Relaxed structures: I4/mmm WSi2(101) on Pm-3m LaAlO3(110)

6 cells of WSi2(101) on 4 of LaAlO3(110), with [010] along [1-11]; the film is strained by +2.9% and −3.3% in the plane and +0.2% along its normal. The learned potential PET-MAD placed the film on the substrate, for up to three pairs of terminations. DFT then relaxed up to 6 Å on each side of the interface, with the rest of the substrate held and the rest of the film rigid, and the same atoms of each slab alone.

The interface (28 Al, 28 La, 84 O, 48 Si and 24 W atoms), relaxed in r2SCAN+rVV10:
212
Lattice="3.7748 5.3384 0 -11.3245 5.3384 0 0 0 43.2" pbc="T T F"
O -5.662 4.324 6.52
O -1.887 4.324 6.52
O 1.888 4.324 6.52
O -5.662 9.662 6.52
O -3.774 2.529 7.421
O 0.001 2.529 7.421
O -7.549 7.867 7.421
O -3.774 7.867 7.421
La -7.549 5.275 7.485
La -3.774 5.275 7.485
La 0.001 5.275 7.485
La -7.549 10.614 7.485
Al -5.661 2.825 7.594
Al -1.886 2.825 7.594
Al 1.889 2.825 7.594
Al -5.661 8.163 7.594
O -1.886 1.278 8.729
O -9.435 6.617 8.729
O -5.661 6.617 8.729
O -1.886 6.617 8.729
O -5.662 3.895 9.046
O -1.887 3.895 9.046
O 1.887 3.895 9.046
O -5.662 9.234 9.046
O 0 0.019 10.205
La -3.777 2.647 10.23
La -0.002 2.647 10.23
Al -9.436 5.342 10.204
Al -5.661 5.342 10.204
Al -1.886 5.342 10.204
Al 1.888 5.342 10.204
O -7.549 5.357 10.205
O -3.774 5.357 10.205
O 0 5.357 10.205
La -7.551 7.986 10.23
La -3.777 7.986 10.23
O -1.887 1.38 11.498
O -9.436 6.719 11.498
O -5.662 6.718 11.498
O -1.887 6.719 11.498
O -5.66 4.064 11.613
O -1.885 4.064 11.613
O 1.89 4.064 11.613
O -5.66 9.403 11.613
La 0 0 12.88
Al -5.662 2.669 12.88
O -3.775 2.669 12.88
Al -1.887 2.669 12.88
O 0 2.669 12.88
Al 1.887 2.669 12.88
La -7.55 5.338 12.88
La -3.775 5.338 12.88
La 0 5.338 12.88
O -7.55 8.008 12.88
Al -5.662 8.008 12.88
O -3.775 8.008 12.88
O -1.887 1.335 14.215
O -5.662 4.004 14.215
O -1.887 4.004 14.215
O 1.887 4.004 14.215
O -9.437 6.673 14.215
O -5.662 6.673 14.215
O -1.887 6.673 14.215
O -5.662 9.342 14.215
O 0 0 15.55
La -3.775 2.669 15.55
La 0 2.669 15.55
Al -9.437 5.338 15.55
O -7.55 5.338 15.55
Al -5.662 5.338 15.55
O -3.775 5.338 15.55
Al -1.887 5.338 15.55
O 0 5.338 15.55
Al 1.887 5.338 15.55
La -7.55 8.008 15.55
La -3.775 8.008 15.55
O -1.887 1.335 16.884
O -5.662 4.004 16.884
O -1.887 4.004 16.884
O 1.887 4.004 16.884
O -9.437 6.673 16.884
O -5.662 6.673 16.884
O -1.887 6.673 16.884
O -5.662 9.342 16.884
La 0 0 18.219
Al -5.662 2.669 18.219
O -3.775 2.669 18.219
Al -1.887 2.669 18.219
O 0 2.669 18.219
Al 1.887 2.669 18.219
La -7.55 5.338 18.219
La -3.775 5.338 18.219
La 0 5.338 18.219
O -7.55 8.008 18.219
Al -5.662 8.008 18.219
O -3.775 8.008 18.219
O -5.674 4.027 19.539
O -1.86 4.042 19.505
O 1.874 4.03 19.543
O -5.663 9.404 19.479
O -1.872 1.377 19.621
O -9.461 6.71 19.619
O -5.645 6.706 19.595
O -1.901 6.699 19.585
La -0.005 2.658 20.83
La -3.803 2.646 20.882
Al -9.443 5.321 20.895
Al -5.648 5.327 20.894
O -3.763 5.289 20.885
Al -1.872 5.312 20.894
Al 1.865 5.327 20.948
O -7.551 5.399 20.889
O 0.004 5.422 20.866
La -7.536 8.021 20.87
La -3.769 7.986 20.89
O -7.569 10.642 20.905
O -5.624 9.237 22.041
O -1.775 3.853 22.106
O 1.675 3.922 22.203
O -5.679 3.955 22.201
O -1.926 6.548 22.317
O -5.628 6.597 22.314
O -1.765 1.233 22.439
O -9.507 6.597 22.451
O -7.551 8.089 23.333
O -3.809 2.556 23.408
O -3.763 7.995 23.427
Al -1.978 2.692 23.51
La -7.431 5.319 23.527
Al -1.924 7.975 23.546
Al -5.623 8.069 23.486
Al 1.939 2.755 23.568
La -3.779 5.328 23.612
La -7.491 10.616 23.639
La -0.122 5.313 23.736
O 0.02 2.524 24.118
O -5.524 9.605 24.497
O -1.941 4.078 24.618
O 1.92 4.119 24.826
O -5.505 3.983 24.923
Si -0.03 2.394 25.971
Si -2.409 6.388 26.012
Si -6.85 7.052 26.03
Si 1.952 5.409 26.118
Si -4.469 3.409 26.217
Si -8.94 4.322 26.162
W -2.063 3.928 26.815
W -8.955 8.318 26.928
W -6.503 4.745 26.992
W -0.106 6.546 27.029
W -4.585 7.407 27.041
W -10.873 5.648 27.119
Si 0.373 4.245 27.843
Si -4.049 5.158 27.891
Si -8.451 6.067 27.948
Si -6.593 8.676 27.937
Si -1.529 1.643 27.971
Si -2.179 7.812 27.975
Si -1.626 5.525 28.849
Si 0.911 2.007 28.899
Si -3.506 2.889 28.894
Si -7.933 3.758 28.907
Si 2.764 4.642 28.927
Si -6.036 6.422 28.895
W -1.1 3.268 29.882
W -5.504 4.151 29.908
W -9.903 5.031 29.946
W 0.778 5.917 29.91
W -3.615 6.805 29.92
W -8.02 7.703 29.925
Si -0.575 0.969 30.896
Si 1.309 3.634 30.898
Si -3.089 4.525 30.895
Si -7.492 5.41 30.904
Si -1.206 7.19 30.89
Si -5.606 8.076 30.901
Si -2.54 2.24 31.881
Si -0.653 4.909 31.881
Si -5.057 5.798 31.881
Si -9.461 6.688 31.881
Si -3.17 8.468 31.881
Si -7.574 9.357 31.881
W -0.127 2.619 32.844
W -4.531 3.509 32.844
W -8.935 4.399 32.844
W 1.76 5.288 32.844
W -2.644 6.178 32.844
W -7.048 7.068 32.844
Si -2.122 3.888 33.882
Si -6.526 4.777 33.882
Si -10.93 5.667 33.882
Si -0.234 6.557 33.882
Si -4.638 7.447 33.882
Si -9.042 8.336 33.882
Si -1.586 1.604 34.861
Si 0.301 4.274 34.861
Si -4.103 5.163 34.861
Si -8.507 6.053 34.861
Si -2.215 7.832 34.861
Si -6.62 8.722 34.861
W 0.816 1.991 35.771
W -3.588 2.881 35.771
W -7.992 3.77 35.771
W 2.704 4.66 35.771
W -1.7 5.55 35.771
W -6.104 6.439 35.771
Si -1.209 3.257 36.699
Si -5.613 4.146 36.699
Si -10.017 5.036 36.699
Si 0.678 5.926 36.699
Si -3.725 6.816 36.699
Si -8.129 7.705 36.699

The strained slab of I4/mmm WSi2(101) alone (48 Si and 24 W atoms), relaxed in r2SCAN+rVV10:
72
Lattice="3.7748 5.3384 0 -11.3245 5.3384 0 0 0 24" pbc="T T F"
Si -0.033 2.549 6.677
Si -4.437 3.438 6.677
Si -8.841 4.328 6.677
Si 1.854 5.218 6.677
Si -2.55 6.107 6.677
Si -6.954 6.997 6.677
W -2.059 3.83 7.635
W -6.463 4.72 7.635
W -10.867 5.61 7.635
W -0.172 6.499 7.635
W -4.576 7.389 7.635
W -8.98 8.279 7.635
Si -1.557 1.552 8.512
Si 0.33 4.221 8.512
Si -4.074 5.111 8.512
Si -8.478 6.001 8.512
Si -2.186 7.78 8.512
Si -6.59 8.67 8.512
Si 0.869 1.946 9.498
Si -3.535 2.836 9.498
Si 2.756 4.615 9.498
Si -1.648 5.505 9.498
Si -6.052 6.395 9.498
Si -4.164 9.064 9.498
W -1.119 3.211 10.538
W -5.523 4.101 10.538
W -9.927 4.991 10.538
W 0.768 5.88 10.538
W -3.636 6.77 10.538
W -8.04 7.66 10.538
Si -0.596 0.92 11.502
Si 1.292 3.589 11.502
Si -3.112 4.479 11.502
Si -7.516 5.369 11.502
Si -1.225 7.148 11.502
Si -5.629 8.038 11.502
Si -2.559 2.2 12.494
Si -0.672 4.869 12.494
Si -5.076 5.759 12.494
Si -9.48 6.649 12.494
Si -3.188 8.428 12.494
Si -7.592 9.318 12.494
W -0.146 2.579 13.457
W -4.55 3.469 13.457
W -8.954 4.359 13.457
W 1.741 5.249 13.457
W -2.663 6.138 13.457
W -7.067 7.028 13.457
Si -2.141 3.848 14.495
Si -6.545 4.737 14.495
Si -10.949 5.627 14.495
Si -0.253 6.517 14.495
Si -4.657 7.407 14.495
Si -9.061 8.296 14.495
Si -1.605 1.564 15.474
Si 0.282 4.234 15.474
Si -4.122 5.123 15.474
Si -8.526 6.013 15.474
Si -2.234 7.793 15.474
Si -6.638 8.682 15.474
W 0.798 1.951 16.385
W -3.606 2.841 16.385
W 2.685 4.62 16.385
W -1.719 5.51 16.385
W -6.123 6.4 16.385
W -4.236 9.069 16.385
Si -1.228 3.217 17.313
Si -5.632 4.106 17.313
Si -10.036 4.996 17.313
Si 0.66 5.886 17.313
Si -3.744 6.776 17.313
Si -8.148 7.666 17.313
